Relaxed crystal structures

TaW2B4 (Immm), relaxed in PBEsol:
{"group": "Immm", "cell": {"a": 3.081, "b": 3.191, "c": 13.845}, "sites": [["Ta", "2a", 0, 0, 0], ["W", "4j", 0.5, 0, 0.1857], ["B", "4i", 0, 0, 0.4343], ["B", "4j", 0.5, 0, 0.3645]]}

TaNb4W4 (I4/mmm), relaxed in r2SCAN:
{"group": "I4/mmm", "cell": {"a": 3.232, "c": 29.168}, "sites": [["Ta", "2a", 0, 0, 0], ["W", "4e", 0, 0, 0.4447], ["Nb", "4e", 0, 0, 0.1104], ["W", "4e", 0, 0, 0.3339], ["Nb", "4e", 0, 0, 0.2205]]}

Ti3W (P4/mmm), relaxed in r2SCAN:
{"group": "P4/mmm", "cell": {"a": 3.191, "c": 6.591}, "sites": [["Ti", "2g", 0, 0, 0.227], ["W", "1c", 0.5, 0.5, 0], ["Ti", "1d", 0.5, 0.5, 0.5]]}
